Relaxed structures: Zn0.9375Mg0.0625Se/AlP on GaAs0.4125P0.5875(110)

Each layer is strained to the substrate's lattice, and an alloy is one quasirandom cell.

Bulk Zn0.9375Mg0.0625Se, strained in its (110) plane (Zn0.9375Mg0.0625Se), relaxed in r2SCAN+rVV10:
{"group": "Pm", "cell": {"a": 8.181, "b": 7.812, "c": 11.048, "beta": 90.0}, "sites": [["Mg", "1b", 0.1249, 0.5, 0.2456], ["Se", "1a", 0.3749, 0, 0.1274], ["Se", "1a", 0.3755, 0, 0.6286], ["Se", "1a", 0.8745, 0, 0.6286], ["Se", "1a", 0.8752, 0, 0.1274], ["Se", "1b", 0.3751, 0.5, 0.6276], ["Se", "1b", 0.383, 0.5, 0.1226], ["Se", "1b", 0.8669, 0.5, 0.1226], ["Se", "1b", 0.875, 0.5, 0.6276], ["Se", "2c", 0.125, 0.2446, 0.3818], ["Se", "2c", 0.125, 0.2499, 0.8776], ["Se", "2c", 0.625, 0.2489, 0.8755], ["Se", "2c", 0.625, 0.2499, 0.3775], ["Zn", "1a", 0.125, 0, 0.748], ["Zn", "1a", 0.125, 0, 0.2485], ["Zn", "1a", 0.625, 0, 0.7471], ["Zn", "1a", 0.625, 0, 0.2477], ["Zn", "1b", 0.125, 0.5, 0.748], ["Zn", "1b", 0.625, 0.5, 0.2483], ["Zn", "1b", 0.625, 0.5, 0.7476], ["Zn", "2c", 0.3764, 0.2491, 0.4992], ["Zn", "2c", 0.3769, 0.2484, 0.9964], ["Zn", "2c", 0.8731, 0.2484, 0.9964], ["Zn", "2c", 0.8736, 0.2491, 0.4992]]}

Bulk AlP, strained in its (110) plane (AlP), relaxed in r2SCAN+rVV10:
{"group": "Imm2", "cell": {"a": 3.838, "b": 3.906, "c": 5.524}, "sites": [["Al", "2a", 0, 0, 0.2512], ["P", "2b", 0, 0.5, 0.4988]]}

A superlattice of the two layers (32 Al, 2 Mg, 32 P, 32 Se and 30 Zn atoms), relaxed in r2SCAN:
128
Lattice="7.8121 0 0 0 11.048 0 0 0 31.7157" pbc="T T T"
Zn 0.003 0.078 0.914
Zn 3.903 0.078 0.914
Zn 3.907 5.608 0.918
Zn 7.811 5.608 0.918
Se 1.953 4.111 1.019
Se 5.859 4.105 1.031
Se 1.953 9.623 1.034
Se 5.859 9.629 1.008
Se 0.004 1.306 3.041
Se 3.902 1.306 3.041
Zn 1.953 2.73 3.044
Zn 5.859 8.244 3.025
Zn 5.859 2.726 3.067
Se 0.001 6.818 3.058
Se 3.905 6.818 3.058
Zn 1.953 8.249 3.075
Se 5.859 9.635 5.01
Se 1.953 4.041 5.09
Se 5.859 4.058 5.106
Zn 0.009 5.476 5.093
Zn 3.898 5.476 5.093
Se 1.953 9.589 5.111
Zn 0.011 11.035 5.082
Zn 3.895 11.035 5.082
Se -0.001 1.293 7.149
Se 3.907 1.293 7.149
Zn 1.953 2.725 7.148
Mg 5.859 8.277 7.126
Zn 5.859 2.727 7.154
Se 0.041 6.775 7.15
Se 3.865 6.775 7.15
Zn 1.953 8.246 7.154
Se 1.953 4.045 9.201
Se 5.859 4.057 9.201
Zn 0.007 5.476 9.207
Zn 3.899 5.476 9.207
Se 1.953 9.58 9.201
Se 5.859 9.623 9.248
Zn 0.01 11.025 9.208
Zn 3.896 11.025 9.208
Se 0.006 1.309 11.247
Se 3.9 1.309 11.247
Zn 1.953 2.728 11.243
Zn 5.859 2.727 11.246
Zn 5.859 8.245 11.24
Zn 1.953 8.251 11.25
Se 0.001 6.815 11.25
Se 3.905 6.815 11.25
Se 5.859 9.622 13.23
Se 1.953 4.02 13.297
Se 5.859 4.039 13.299
Zn 0.01 5.448 13.273
Zn 3.896 5.448 13.273
Se 1.953 9.572 13.301
Zn 0.013 11.021 13.282
Zn 3.893 11.021 13.282
Se -0.001 1.327 15.338
Se 3.907 1.327 15.338
Se 0.058 6.792 15.329
Se 3.849 6.792 15.329
Zn 5.859 2.831 15.446
Mg 5.859 8.319 15.385
Zn 1.953 8.363 15.449
Zn 1.953 2.827 15.453
P 1.953 4.167 17.347
P 5.859 4.183 17.331
P 1.953 9.72 17.33
Al 0.008 5.49 17.386
Al 3.898 5.49 17.386
P 5.859 9.755 17.387
Al 0.001 11.046 17.394
Al 3.905 11.046 17.394
Al 5.859 2.806 19.25
P 3.908 6.965 19.236
P 7.81 6.965 19.236
Al 1.953 8.33 19.241
P 0.005 1.449 19.255
P 3.901 1.449 19.255
Al 1.953 2.808 19.268
Al 5.859 8.34 19.258
Al 3.907 0.039 21.169
Al 7.811 0.039 21.169
P 1.953 4.208 21.18
P 5.859 4.202 21.17
Al 3.907 5.572 21.165
Al 7.811 5.572 21.165
P 1.953 9.719 21.167
P 5.859 9.718 21.187
P 0.001 1.438 23.085
P 3.906 1.438 23.085
Al 1.953 2.807 23.092
Al 5.859 2.806 23.088
P 0 6.963 23.086
P 3.906 6.963 23.086
Al 1.953 8.33 23.089
Al 5.859 8.33 23.101
Al 0 0.045 25.005
Al 3.906 0.045 25.005
P 1.953 4.201 25.011
P 5.859 4.2 25.009
Al 0 5.568 25.004
Al 3.906 5.568 25.004
P 1.953 9.725 25.009
P 5.859 9.727 25.014
P 0 1.44 26.921
P 3.906 1.44 26.921
Al 1.953 2.807 26.928
Al 5.859 2.807 26.928
P 0 6.963 26.921
P 3.906 6.963 26.921
Al 1.953 8.331 26.928
Al 5.859 8.331 26.928
Al 0 0.051 28.844
Al 3.906 0.051 28.844
P 1.953 4.209 28.847
P 5.859 4.208 28.85
Al 0 5.573 28.844
Al 3.906 5.573 28.844
P 1.953 9.733 28.85
P 5.859 9.735 28.844
Al 1.953 2.755 30.709
Al 5.859 2.755 30.714
Al 1.953 8.278 30.712
Al 5.859 8.278 30.7
P 0 1.437 30.754
P 3.906 1.437 30.754
P 0 6.961 30.753
P 3.906 6.961 30.753
